Relaxed surfaces of Ba4GeAs4 (P-43n)

Miller indices refer to the conventional cell with roughly a = 13.5 Å. A slab's termination, or an adsorbate's site, needn't be the most stable one. Unless it was free, the lattice is the bulk crystal's, which may come from another functional.

A (100) slab with Ge beyond the crystal's formula (32 As, 32 Ba and 9 Ge atoms), relaxed in r2SCAN:
73
Lattice="13.4731 0 0 0 13.4731 0 0 0 29.2731" pbc="T T F"
Ge 6.737 0 7.723
As 8.075 1.466 9.188
As 5.398 12.007 9.188
Ba 11.494 1.834 9.333
Ba 1.979 11.639 9.333
Ba 8.068 4.921 9.374
Ba 5.405 8.552 9.374
Ba 1.359 4.872 9.549
Ba 12.114 8.601 9.549
As 1.404 1.47 9.821
As 11.463 5.281 9.766
As 2.01 8.192 9.766
As 12.069 12.003 9.821
As 4.766 5.249 9.868
As 8.707 8.224 9.868
Ba 4.795 1.802 10.053
Ba 8.679 11.671 10.053
Ge 0 0 11.243
Ge 10.083 6.706 11.275
Ge 3.39 6.767 11.275
Ba 8.668 1.777 12.586
Ba 4.805 11.696 12.586
As 12.004 1.41 12.66
As 8.729 5.172 12.693
As 4.744 8.301 12.693
As 1.469 12.063 12.66
As 2.018 5.325 12.799
As 11.455 8.148 12.799
Ba 12.163 4.801 13.028
Ba 1.311 8.672 13.028
Ba 1.906 1.935 13.193
Ba 5.416 4.985 13.211
Ba 8.057 8.488 13.211
Ba 11.567 11.539 13.193
As 5.313 1.545 13.292
As 8.16 11.928 13.292
Ge 6.737 0 14.637
As 8.282 1.423 15.981
As 5.191 12.05 15.981
Ba 11.721 1.321 16.062
Ba 8.671 4.831 16.08
Ba 4.802 8.642 16.08
Ba 1.752 12.152 16.062
Ba 1.935 5.426 16.245
Ba 11.538 8.047 16.245
As 12.062 4.719 16.475
As 1.412 8.755 16.475
As 1.564 1.992 16.58
As 5.327 5.268 16.613
As 8.146 8.205 16.613
As 11.909 11.481 16.58
Ba 4.96 1.931 16.687
Ba 8.513 11.542 16.687
Ge 0.03 3.347 17.998
Ge 6.737 6.737 18.03
Ge 13.443 10.126 17.998
Ba 8.538 1.942 19.221
Ba 4.935 11.531 19.221
As 11.986 1.97 19.405
As 1.487 11.503 19.405
As 1.456 4.727 19.507
As 8.207 5.332 19.452
As 5.266 8.141 19.452
As 12.018 8.746 19.507
Ba 11.609 5.377 19.724
Ba 1.864 8.096 19.724
Ba 1.815 1.332 19.899
Ba 4.902 4.758 19.94
Ba 8.571 8.715 19.94
Ba 11.658 12.142 19.899
As 5.271 1.338 20.085
As 8.202 12.135 20.085
Ge 6.737 0 21.55

A (100) slab (96 As, 96 Ba and 24 Ge atoms, net moment 2.1 μB), relaxed in r2SCAN:
216
Lattice="13.4731 0 0 0 26.9462 0 0 0 36.0096" pbc="T T F"
Ge 0 20.21 7.76
As 1.467 18.874 9.192
As 12.006 21.545 9.192
Ba 1.817 15.443 9.348
Ba 11.656 24.977 9.348
Ba 1.892 1.977 9.366
As 1.664 5.241 9.394
Ba 4.942 5.381 9.409
Ba 8.532 8.092 9.409
As 11.809 8.232 9.394
Ba 11.581 11.496 9.366
Ba 4.921 18.877 9.376
Ba 8.552 21.543 9.376
Ba 8.666 1.385 9.559
Ba 4.807 12.088 9.559
Ba 8.576 14.831 9.557
Ba 4.897 25.588 9.557
As 12.03 1.382 9.814
As 5.343 1.972 9.781
As 8.13 11.501 9.781
As 1.443 12.091 9.814
As 11.988 14.912 9.844
As 5.263 15.489 9.767
As 8.21 24.93 9.767
As 1.486 25.507 9.844
As 8.28 4.733 9.892
Ba 11.879 4.983 9.854
Ba 1.594 8.491 9.854
As 5.193 8.74 9.892
As 8.206 18.239 9.868
As 5.268 22.18 9.868
Ba 11.648 18.257 10.059
Ba 1.825 22.162 10.059
Ge 6.746 3.369 11.295
Ge 6.727 10.104 11.295
Ge 13.452 13.483 11.253
Ge 6.685 16.861 11.284
Ge 6.788 23.558 11.284
Ge 0.021 26.936 11.253
Ba 1.81 4.785 12.599
Ba 11.663 8.689 12.599
Ba 1.76 18.274 12.598
Ba 11.713 22.145 12.598
As 1.432 1.425 12.697
As 5.221 4.715 12.721
As 8.253 8.758 12.721
As 12.041 12.048 12.697
As 1.397 14.95 12.667
As 5.153 18.224 12.684
As 8.32 22.195 12.684
As 12.076 25.469 12.667
As 8.17 1.994 12.818
As 5.303 11.479 12.818
As 8.127 15.498 12.806
As 5.346 24.921 12.806
Ba 4.817 1.307 13.039
Ba 8.656 12.166 13.039
Ba 4.769 14.776 13.03
Ba 8.704 25.644 13.03
Ba 11.559 1.959 13.141
Ba 1.914 11.514 13.141
Ba 8.533 5.431 13.185
Ba 4.94 8.042 13.185
Ba 11.526 15.38 13.209
Ba 8.48 18.89 13.21
Ba 4.993 21.529 13.21
Ba 1.947 25.039 13.209
As 11.94 5.314 13.259
As 1.533 8.159 13.259
As 11.918 18.792 13.294
As 1.555 21.628 13.294
Ge 0 6.737 14.606
Ge 0 20.21 14.642
As 1.408 5.211 16.001
As 12.065 8.262 16.001
As 1.407 18.673 15.992
As 12.066 21.746 15.992
Ba 1.312 1.78 16.074
Ba 4.806 4.81 16.079
Ba 8.667 8.663 16.079
Ba 12.161 11.693 16.074
Ba 1.305 15.227 16.059
Ba 4.803 18.276 16.074
Ba 8.67 22.143 16.074
Ba 12.168 25.192 16.059
Ba 8.052 1.937 16.228
Ba 5.421 11.536 16.228
Ba 8.042 15.393 16.239
Ba 5.431 25.026 16.239
As 4.72 1.412 16.475
As 8.753 12.061 16.475
As 4.72 14.895 16.468
As 8.753 25.524 16.468
As 11.461 1.534 16.575
As 8.167 5.306 16.575
As 5.306 8.168 16.575
As 2.012 11.939 16.575
As 11.461 15.011 16.598
As 8.165 18.779 16.576
As 5.308 21.641 16.576
As 2.012 25.408 16.598
Ba 11.546 4.973 16.68
Ba 1.927 8.5 16.68
Ba 11.536 18.431 16.701
Ba 1.937 21.988 16.701
Ge 3.365 0.001 18.013
Ge 10.108 0.001 17.997
Ge 6.737 6.737 18.005
Ge 3.365 13.472 17.997
Ge 10.108 13.472 18.013
Ge 6.737 20.21 18.005
Ba 1.927 4.973 19.33
Ba 11.546 8.5 19.33
Ba 1.937 18.431 19.309
Ba 11.536 21.988 19.309
As 2.012 1.534 19.435
As 5.306 5.306 19.434
As 8.167 8.168 19.434
As 11.461 11.939 19.435
As 2.012 15.011 19.412
As 5.308 18.779 19.433
As 8.165 21.641 19.433
As 11.461 25.408 19.412
As 8.753 1.412 19.535
As 4.72 12.061 19.535
As 8.753 14.895 19.542
As 4.72 25.524 19.542
Ba 5.421 1.937 19.782
Ba 8.052 11.536 19.782
Ba 5.431 15.393 19.771
Ba 8.042 25.026 19.771
Ba 12.161 1.78 19.936
Ba 8.667 4.81 19.931
Ba 4.806 8.663 19.931
Ba 1.312 11.693 19.936
Ba 8.67 18.276 19.936
Ba 4.803 22.143 19.936
As 12.065 5.211 20.008
As 1.408 8.262 20.008
Ba 12.168 15.227 19.951
As 12.066 18.673 20.017
As 1.407 21.746 20.017
Ba 1.305 25.192 19.951
Ge 0 6.737 21.404
Ge 0 20.21 21.367
As 1.555 18.792 22.716
As 11.918 21.628 22.716
As 1.533 5.314 22.751
Ba 4.94 5.431 22.824
Ba 8.533 8.042 22.824
As 11.94 8.159 22.751
Ba 1.947 15.38 22.801
Ba 4.993 18.89 22.799
Ba 8.48 21.529 22.799
Ba 11.526 25.039 22.801
Ba 1.914 1.959 22.869
Ba 11.559 11.514 22.869
Ba 8.656 1.307 22.971
Ba 4.817 12.166 22.971
Ba 8.704 14.776 22.979
Ba 4.769 25.644 22.979
As 5.303 1.994 23.192
As 8.17 11.479 23.192
As 5.346 15.498 23.204
As 8.127 24.921 23.204
As 12.041 1.425 23.313
As 8.253 4.715 23.289
As 5.221 8.758 23.289
As 1.432 12.048 23.313
As 12.076 14.95 23.343
As 8.32 18.224 23.325
As 5.153 22.195 23.325
As 1.397 25.469 23.343
Ba 11.663 4.785 23.411
Ba 1.81 8.689 23.411
Ba 11.713 18.274 23.411
Ba 1.76 22.145 23.411
Ge 6.727 3.369 24.715
Ge 6.746 10.104 24.715
Ge 6.788 16.861 24.726
Ge 6.685 23.558 24.726
Ge 0.021 13.483 24.756
Ge 13.452 26.936 24.756
Ba 1.825 18.257 25.951
Ba 11.648 22.162 25.951
As 5.193 4.733 26.117
As 8.28 8.74 26.117
As 5.268 18.239 26.141
As 8.206 22.18 26.141
As 1.443 1.382 26.195
As 8.13 1.972 26.229
Ba 1.594 4.983 26.156
Ba 11.879 8.491 26.156
As 5.343 11.501 26.229
As 12.03 12.091 26.195
As 1.486 14.912 26.165
As 8.21 15.489 26.243
As 5.263 24.93 26.243
As 11.988 25.507 26.165
Ba 4.807 1.385 26.45
Ba 8.666 12.088 26.45
Ba 4.897 14.831 26.453
Ba 8.576 25.588 26.453
Ba 11.581 1.977 26.644
As 11.809 5.241 26.616
Ba 8.532 5.381 26.601
Ba 4.942 8.092 26.601
As 1.664 8.232 26.616
Ba 1.892 11.496 26.644
Ba 8.552 18.877 26.633
Ba 4.921 21.543 26.633
Ba 11.656 15.443 26.661
Ba 1.817 24.977 26.661
As 12.006 18.874 26.818
As 1.467 21.545 26.818
Ge 0 20.21 28.249

A (100) slab with As2Ba4Ge3 beyond the crystal's formula (94 As, 96 Ba and 26 Ge atoms, net moment 2 μB), relaxed in r2SCAN:
216
Lattice="13.4731 0 0 0 26.9462 0 0 0 36.0096" pbc="T T F"
Ge 13.466 6.734 7.723
Ge 13.423 20.146 7.745
As 1.465 5.405 9.192
As 12 8.066 9.195
Ba 1.814 2.004 9.33
Ba 11.627 11.474 9.345
Ba 1.754 15.425 9.34
Ba 4.842 18.571 9.302
As 1.546 18.863 9.289
As 11.953 21.58 9.343
Ba 11.629 24.976 9.33
Ba 4.917 5.415 9.385
Ba 8.552 8.071 9.377
Ba 8.622 1.367 9.545
Ba 4.853 12.092 9.549
Ba 8.6 14.839 9.546
Ba 8.723 21.559 9.474
As 8.143 24.917 9.708
Ba 4.91 25.762 9.66
As 12.013 1.412 9.824
As 5.279 2.03 9.77
As 8.184 11.477 9.762
As 1.455 12.047 9.841
As 11.963 14.832 9.835
As 5.274 15.432 9.78
As 8.171 18.272 9.84
As 1.507 25.563 9.794
As 8.218 4.766 9.866
As 5.251 8.71 9.872
Ba 11.728 18.294 9.964
Ba 1.522 22.083 10
Ba 11.669 4.797 10.061
Ba 1.796 8.671 10.058
Ge 6.675 23.432 11.166
Ge 0.018 26.943 11.235
Ge 6.707 3.391 11.284
Ge 6.77 10.094 11.276
Ge 13.452 13.446 11.265
Ge 6.72 16.874 11.29
Ba 1.763 4.808 12.592
Ba 11.706 8.657 12.594
Ba 1.777 18.288 12.571
As 5.166 18.274 12.629
Ba 11.689 22.146 12.636
As 12.065 25.48 12.647
As 1.409 1.474 12.665
As 5.164 4.745 12.69
As 8.31 8.74 12.686
As 12.056 11.988 12.686
As 1.392 14.929 12.672
As 8.309 22.227 12.72
As 8.138 2.007 12.793
As 5.328 11.466 12.803
As 8.132 15.509 12.801
As 5.3 24.911 12.776
Ba 8.681 12.17 13.022
Ba 4.777 14.789 13.022
Ba 8.62 25.572 12.952
Ba 4.783 1.33 13.065
Ba 11.528 1.88 13.192
Ba 8.487 5.421 13.208
Ba 4.989 8.06 13.208
Ba 1.936 11.56 13.204
Ba 11.538 15.403 13.18
Ba 8.522 18.923 13.196
Ba 1.937 25.035 13.186
As 11.919 5.306 13.301
As 1.553 8.16 13.298
As 11.938 18.777 13.289
As 1.577 21.645 13.293
Ba 5.026 21.578 13.292
Ge 0 6.736 14.644
Ge 0.018 20.203 14.631
As 1.411 5.205 15.995
As 12.064 8.272 15.994
As 1.423 18.678 15.999
As 12.085 21.741 16.003
Ba 1.308 1.772 16.068
Ba 4.803 4.815 16.08
Ba 8.671 8.674 16.072
Ba 12.161 11.709 16.069
Ba 1.306 15.253 16.065
Ba 4.802 18.284 16.064
Ba 8.687 22.151 16.078
Ba 12.159 25.182 16.056
Ba 8.049 1.924 16.223
Ba 5.429 11.555 16.234
Ba 8.048 15.41 16.238
Ba 5.427 25.041 16.234
As 4.719 1.43 16.483
As 8.751 12.068 16.47
As 4.719 14.901 16.465
As 8.756 25.538 16.455
As 11.468 1.54 16.588
As 8.164 5.313 16.574
As 5.308 8.177 16.578
As 2.012 11.946 16.588
As 11.459 15.014 16.584
As 8.166 18.787 16.576
As 5.312 21.652 16.577
As 2.01 25.418 16.592
Ba 11.535 4.961 16.698
Ba 1.936 8.513 16.7
Ba 11.546 18.443 16.694
Ba 1.928 21.989 16.701
Ge 3.362 0.005 18.013
Ge 10.111 0.005 17.997
Ge 6.737 6.745 18.005
Ge 3.364 13.482 18.004
Ge 10.109 13.482 18.006
Ge 6.737 20.213 18.005
Ba 1.938 4.961 19.312
Ba 11.537 8.513 19.309
Ba 1.927 18.443 19.315
Ba 11.545 21.989 19.308
As 2.005 1.54 19.422
As 5.309 5.313 19.436
As 8.165 8.177 19.432
As 11.461 11.946 19.422
As 2.014 15.014 19.426
As 5.307 18.787 19.433
As 8.161 21.652 19.433
As 11.463 25.418 19.418
As 8.754 1.43 19.527
As 4.722 12.068 19.54
As 8.754 14.901 19.544
As 4.717 25.538 19.555
Ba 5.424 1.924 19.787
Ba 8.044 11.555 19.776
Ba 5.425 15.41 19.771
Ba 8.046 25.041 19.775
Ba 12.165 1.772 19.942
Ba 8.67 4.815 19.93
Ba 4.802 8.674 19.937
Ba 1.312 11.709 19.94
Ba 12.167 15.253 19.944
Ba 8.671 18.284 19.946
Ba 4.786 22.151 19.932
As 12.062 5.205 20.015
As 1.409 8.272 20.016
As 12.05 18.678 20.011
As 1.388 21.741 20.006
Ba 1.314 25.182 19.954
Ge 0 6.736 21.366
Ge 13.455 20.203 21.378
As 1.554 5.306 22.709
As 11.92 8.16 22.712
As 1.535 18.777 22.72
Ba 8.447 21.578 22.718
As 11.896 21.645 22.716
Ba 1.945 1.88 22.818
Ba 4.986 5.421 22.801
Ba 8.484 8.06 22.801
Ba 11.538 11.56 22.806
Ba 1.935 15.403 22.83
Ba 4.951 18.923 22.814
Ba 11.536 25.035 22.824
Ba 8.69 1.33 22.945
Ba 4.792 12.17 22.988
Ba 8.696 14.789 22.987
Ba 4.853 25.572 23.058
As 5.335 2.007 23.216
As 8.145 11.466 23.207
As 5.341 15.509 23.208
As 8.173 24.911 23.233
As 12.064 1.474 23.345
As 8.309 4.745 23.32
As 5.163 8.74 23.324
As 1.417 11.988 23.323
As 12.081 14.929 23.337
As 5.164 22.227 23.29
Ba 11.71 4.808 23.417
Ba 1.767 8.657 23.416
As 8.307 18.274 23.38
Ba 11.696 18.288 23.439
Ba 1.784 22.146 23.374
As 1.408 25.48 23.363
Ge 6.766 3.391 24.726
Ge 6.703 10.094 24.734
Ge 0.021 13.446 24.744
Ge 6.753 16.874 24.719
Ge 6.798 23.432 24.843
Ge 13.455 26.943 24.775
Ba 1.804 4.797 25.949
Ba 11.677 8.671 25.952
Ba 1.745 18.294 26.046
Ba 11.951 22.083 26.01
As 5.255 4.766 26.143
As 8.222 8.71 26.137
As 1.46 1.412 26.186
As 8.195 2.03 26.24
As 5.29 11.477 26.248
As 12.018 12.047 26.168
As 1.51 14.832 26.175
As 8.199 15.432 26.23
As 5.302 18.272 26.169
As 11.967 25.563 26.216
As 5.33 24.917 26.301
Ba 8.563 25.762 26.349
Ba 4.851 1.367 26.464
Ba 8.62 12.092 26.46
Ba 4.873 14.839 26.463
Ba 4.75 21.559 26.536
Ba 8.556 5.415 26.625
Ba 4.921 8.071 26.632
Ba 11.659 2.004 26.68
Ba 1.846 11.474 26.665
Ba 11.719 15.425 26.669
Ba 8.631 18.571 26.708
As 11.928 18.863 26.721
As 1.52 21.58 26.666
Ba 1.845 24.976 26.679
As 12.008 5.405 26.817
As 1.473 8.066 26.815
Ge 0.007 6.734 28.287
Ge 0.05 20.146 28.265

A (100) slab with As2Ba4Ge beyond the crystal's formula (94 As, 96 Ba and 24 Ge atoms, net moment 1.9 μB), relaxed in r2SCAN:
214
Lattice="13.4731 0 0 0 26.9462 0 0 0 36.0096" pbc="T T F"
Ge 13.457 20.19 7.729
As 1.325 18.732 9.202
As 12.126 21.673 9.195
Ba 4.733 18.367 9.345
Ba 8.714 22.022 9.336
Ba 4.955 4.813 9.441
As 12.005 8.34 9.413
Ba 8.745 8.653 9.359
Ba 12.058 11.649 9.396
Ba 1.29 15.277 9.376
Ba 12.131 25.082 9.379
Ba 1.329 1.626 9.457
Ba 8.167 1.851 9.56
Ba 5.338 11.588 9.569
Ba 8.059 15.348 9.552
Ba 5.404 25.061 9.556
As 4.751 1.439 9.78
As 8.168 5.266 9.844
As 5.238 8.141 9.828
As 8.676 12.064 9.793
As 4.695 14.926 9.758
As 8.118 18.737 9.825
As 5.326 21.685 9.827
As 8.761 25.477 9.765
As 11.524 1.488 9.856
Ba 11.535 5.21 9.87
Ba 1.704 8.602 9.914
As 1.947 11.974 9.872
As 11.458 14.994 9.89
As 1.999 25.424 9.904
Ba 11.512 18.406 10.055
Ba 1.934 21.98 10.052
Ge 6.724 20.208 11.246
Ge 3.402 0.004 11.317
Ge 6.739 6.772 11.263
Ge 3.324 13.508 11.273
Ge 10.083 13.477 11.297
Ge 10.15 26.899 11.276
Ba 11.504 8.577 12.581
Ba 1.908 18.431 12.591
Ba 11.542 21.968 12.589
As 2.023 1.553 12.702
Ba 1.996 4.957 12.689
As 5.313 5.297 12.691
As 8.157 8.169 12.69
As 11.428 11.961 12.738
As 1.964 15.04 12.682
As 5.248 18.807 12.668
As 8.2 21.612 12.666
As 11.5 25.371 12.683
As 8.774 1.389 12.803
As 4.692 12.076 12.81
As 8.709 14.91 12.814
As 4.753 25.526 12.821
Ba 8.012 11.558 13.041
Ba 5.401 15.42 13.023
Ba 8.069 24.985 13.027
Ba 5.47 1.931 13.055
Ba 12.164 1.788 13.174
Ba 8.687 4.807 13.173
As 12.093 5.19 13.195
As 1.428 8.265 13.24
Ba 4.769 8.682 13.161
Ba 1.28 11.722 13.192
Ba 12.131 15.235 13.218
Ba 8.627 18.27 13.196
Ba 4.825 22.136 13.198
Ba 1.32 25.183 13.224
As 12.035 18.665 13.302
As 1.421 21.76 13.296
Ge 13.453 6.749 14.59
Ge 13.468 20.211 14.644
As 1.532 5.32 15.968
As 11.939 8.122 16.001
As 1.529 18.797 15.993
As 11.939 21.626 15.996
Ba 1.937 1.926 16.092
Ba 4.984 5.434 16.083
Ba 8.496 8.054 16.065
Ba 11.533 11.538 16.083
Ba 1.922 15.397 16.067
Ba 4.961 18.893 16.069
Ba 8.508 21.513 16.066
Ba 11.546 25.015 16.068
Ba 8.673 1.305 16.231
Ba 4.8 12.161 16.233
Ba 8.657 14.78 16.231
Ba 4.815 25.631 16.244
As 5.321 2.009 16.474
As 8.149 11.456 16.471
As 5.315 15.492 16.47
As 8.154 24.924 16.469
As 12.049 1.43 16.564
As 8.278 4.718 16.583
As 5.195 8.746 16.59
As 1.425 12.033 16.569
As 12.035 14.899 16.59
As 8.267 18.202 16.587
As 5.203 22.216 16.587
As 1.437 25.516 16.586
Ba 11.713 4.804 16.677
Ba 1.765 8.658 16.679
Ba 11.696 18.267 16.701
Ba 1.774 22.141 16.702
Ge 0 -0.001 18.005
Ge 6.737 3.361 18.005
Ge 6.737 10.104 18.005
Ge 0 13.465 18.005
Ge 6.737 16.844 18.005
Ge 6.737 23.566 18.005
Ba 1.76 4.804 19.333
Ba 11.708 8.658 19.33
Ba 1.777 18.267 19.308
Ba 11.699 22.141 19.307
As 1.424 1.43 19.445
As 5.195 4.718 19.426
As 8.279 8.746 19.42
As 12.048 12.033 19.441
As 1.438 14.899 19.42
As 5.206 18.202 19.423
As 8.27 22.216 19.423
As 12.036 25.516 19.424
As 8.152 2.009 19.535
As 5.324 11.456 19.538
As 8.158 15.492 19.539
As 5.319 24.924 19.541
Ba 4.8 1.305 19.779
Ba 8.673 12.161 19.777
Ba 4.816 14.78 19.778
Ba 8.658 25.631 19.765
Ba 11.537 1.926 19.918
Ba 8.489 5.434 19.926
Ba 4.977 8.054 19.945
Ba 1.94 11.538 19.926
Ba 11.551 15.397 19.943
Ba 8.512 18.893 19.941
Ba 4.965 21.513 19.944
Ba 1.927 25.015 19.942
As 11.941 5.32 20.042
As 1.534 8.122 20.009
As 11.945 18.797 20.017
As 1.534 21.626 20.014
Ge 0.02 6.749 21.419
Ge 0.005 20.211 21.365
As 1.438 18.665 22.708
As 12.052 21.76 22.713
Ba 1.309 1.788 22.836
Ba 4.786 4.807 22.837
As 1.38 5.19 22.815
As 12.045 8.265 22.769
Ba 8.704 8.682 22.848
Ba 12.193 11.722 22.818
Ba 1.342 15.235 22.792
Ba 4.846 18.27 22.813
Ba 8.648 22.136 22.811
Ba 12.153 25.183 22.785
Ba 8.003 1.931 22.955
Ba 5.461 11.558 22.968
Ba 8.072 15.42 22.986
Ba 5.404 24.985 22.982
As 4.699 1.389 23.206
As 8.781 12.076 23.2
As 4.764 14.91 23.195
As 8.72 25.526 23.188
As 11.45 1.553 23.308
Ba 11.477 4.957 23.321
As 8.16 5.297 23.319
As 5.316 8.169 23.319
As 2.045 11.961 23.272
As 11.509 15.04 23.328
As 8.225 18.807 23.342
As 5.273 21.612 23.344
As 1.974 25.371 23.326
Ba 1.969 8.577 23.429
Ba 11.565 18.431 23.419
Ba 1.931 21.968 23.42
Ge 10.071 0.004 24.693
Ge 6.734 6.772 24.747
Ge 3.39 13.477 24.712
Ge 10.149 13.508 24.736
Ge 3.323 26.899 24.733
Ge 6.75 20.208 24.764
Ba 1.961 18.406 25.955
Ba 11.539 21.98 25.958
Ba 1.938 5.21 26.14
Ba 11.769 8.602 26.096
As 11.526 11.974 26.138
As 2.015 14.994 26.12
As 11.474 25.424 26.106
As 8.722 1.439 26.23
As 1.95 1.488 26.154
As 5.306 5.266 26.165
As 8.235 8.141 26.182
As 4.797 12.064 26.216
As 5.356 18.737 26.185
As 8.147 21.685 26.182
As 4.712 25.477 26.245
As 8.778 14.926 26.252
Ba 5.306 1.851 26.45
Ba 8.135 11.588 26.441
Ba 5.414 15.348 26.458
Ba 8.069 25.061 26.454
Ba 12.144 1.626 26.553
Ba 8.518 4.813 26.569
As 1.468 8.34 26.597
Ba 1.415 11.649 26.614
Ba 12.183 15.277 26.633
Ba 1.342 25.082 26.631
Ba 4.728 8.653 26.651
Ba 8.74 18.367 26.665
Ba 4.759 22.022 26.673
As 12.148 18.732 26.808
As 1.347 21.673 26.814
Ge 0.016 20.19 28.28

A (100) slab with Ba2Ge2 beyond the crystal's formula (64 As, 66 Ba and 18 Ge atoms), relaxed in r2SCAN:
148
Lattice="19.0538 0 0 0 19.0538 0 0 0 33.3924" pbc="T T F"
Ba 6.622 14.348 8.183
Ge 14.293 4.747 9.807
Ge 4.253 14.322 9.817
As 6.895 14.175 11.124
As 16.274 4.654 11.27
As 12.309 4.838 11.268
Ba 9.636 2.714 11.412
Ba 18.95 6.793 11.417
Ba 0.06 12.185 11.422
Ba 18.706 2.23 11.471
Ba 9.887 7.273 11.477
Ba 9.223 11.672 11.541
As 2.574 14.385 11.502
Ba 9.53 16.358 11.513
Ba 0.316 16.873 11.464
Ba 5.127 2.473 11.624
Ba 4.402 7.037 11.623
Ba 14.671 11.991 11.628
Ba 13.947 16.57 11.623
As 2.319 4.375 11.836
As 7.219 5.135 11.829
As 11.864 13.876 11.837
As 16.727 14.684 11.835
As 7.52 0.044 11.851
As 2.446 0.354 11.924
As 7.085 9.165 11.926
As 2.014 9.43 11.859
As 17.004 9.528 11.899
Ba 4.623 11.709 11.893
Ba 4.85 16.868 11.91
As 11.583 19.023 11.896
As 12.005 9.841 11.954
As 16.587 18.724 11.956
Ba 14.4 7.38 12.14
Ba 14.192 2.122 12.152
Ge 9.537 0.019 13.306
Ge 2.352 2.395 13.34
Ge 7.183 7.115 13.335
Ge 19.049 9.49 13.306
Ge 11.911 11.895 13.36
Ge 16.696 16.663 13.356
Ba 7.391 14.387 14.586
As 9.571 2.031 14.729
Ba 11.682 4.642 14.7
Ba 16.907 4.858 14.7
As 19.012 7.472 14.739
As 0.029 11.529 14.724
Ba 2.109 14.172 14.661
As 9.502 17.027 14.735
As 0.317 2.51 14.775
As 9.221 6.997 14.772
As 9.859 12.026 14.775
As 18.727 16.545 14.776
As 4.337 2.341 14.86
As 5.201 7.165 14.858
As 13.878 11.856 14.877
As 14.713 16.703 14.87
Ba 7.061 4.304 15.097
Ba 2.469 5.21 15.1
Ba 16.594 13.831 15.094
Ba 12.011 14.723 15.105
Ba 2.744 9.519 15.202
Ba 2.191 18.723 15.236
Ba 6.784 19.046 15.205
Ba 16.892 0.311 15.288
Ba 11.698 9.195 15.294
Ba 16.342 9.522 15.262
Ba 7.337 9.826 15.256
As 4.863 12.199 15.263
As 4.7 16.365 15.274
Ba 12.257 19.031 15.26
As 14.372 2.647 15.407
As 14.206 6.829 15.375
Ge 4.778 14.279 16.63
Ge 14.293 4.744 16.763
As 2.694 14.196 18.019
As 6.875 14.362 17.986
Ba 9.845 2.184 18.138
As 12.215 4.657 18.131
As 16.381 4.82 18.118
Ba 0.328 11.681 18.104
Ba 9.543 12.235 18.131
Ba -0.002 16.32 18.133
Ba 9.211 16.874 18.101
Ba 0.011 2.736 18.186
Ba 9.537 6.776 18.194
Ba 18.742 7.329 18.155
Ba 4.319 2.459 18.293
Ba 5.226 7.051 18.296
Ba 13.855 11.982 18.305
Ba 14.746 16.564 18.283
As 7.183 4.321 18.532
As 2.36 5.184 18.535
As 16.724 13.861 18.521
As 11.876 14.696 18.52
As 7.017 0.301 18.621
As 2.53 9.205 18.618
As 16.564 9.847 18.622
As 12.044 18.715 18.613
As 17.048 0.019 18.659
Ba 14.192 7.412 18.733
As 11.549 9.493 18.667
As 7.493 9.561 18.659
Ba 4.883 11.666 18.694
Ba 4.668 16.891 18.693
As 2.052 19.002 18.659
Ba 14.407 2.129 18.806
Ge 16.685 11.88 20.039
Ge 11.917 16.666 20.031
Ge 7.134 2.339 20.056
Ge 2.414 7.171 20.054
Ge 9.513 9.527 20.089
Ge 0.042 19.038 20.086
Ba 7.403 14.175 21.242
Ba 2.146 14.383 21.252
As 18.745 11.99 21.439
As 9.862 16.571 21.438
As 0.068 2.001 21.541
As 9.185 2.439 21.465
Ba 16.889 4.671 21.48
Ba 11.73 4.898 21.502
As 0.375 7.077 21.472
As 9.454 7.507 21.536
As 9.552 11.572 21.495
As 19.046 16.993 21.497
As 5.155 2.303 21.563
As 4.396 7.203 21.559
As 14.705 11.852 21.561
As 13.897 16.714 21.553
Ba 2.493 4.395 21.77
Ba 7.057 5.12 21.769
Ba 12.013 13.907 21.768
Ba 16.592 14.631 21.767
Ba 11.694 0.299 21.851
As 14.407 6.948 21.892
Ba 16.895 9.206 21.932
Ba 2.252 9.871 21.922
Ba 7.296 18.69 21.918
Ba 16.381 19.045 21.879
Ba 12.208 9.462 21.971
Ba 6.816 9.624 21.98
Ba 2.737 18.938 21.978
As 4.685 12.301 22.125
As 4.87 16.266 22.124
As 14.197 2.626 22.268
Ge 14.345 5.268 23.577
Ge 4.777 14.282 23.586
Ba 14.382 2.897 25.208
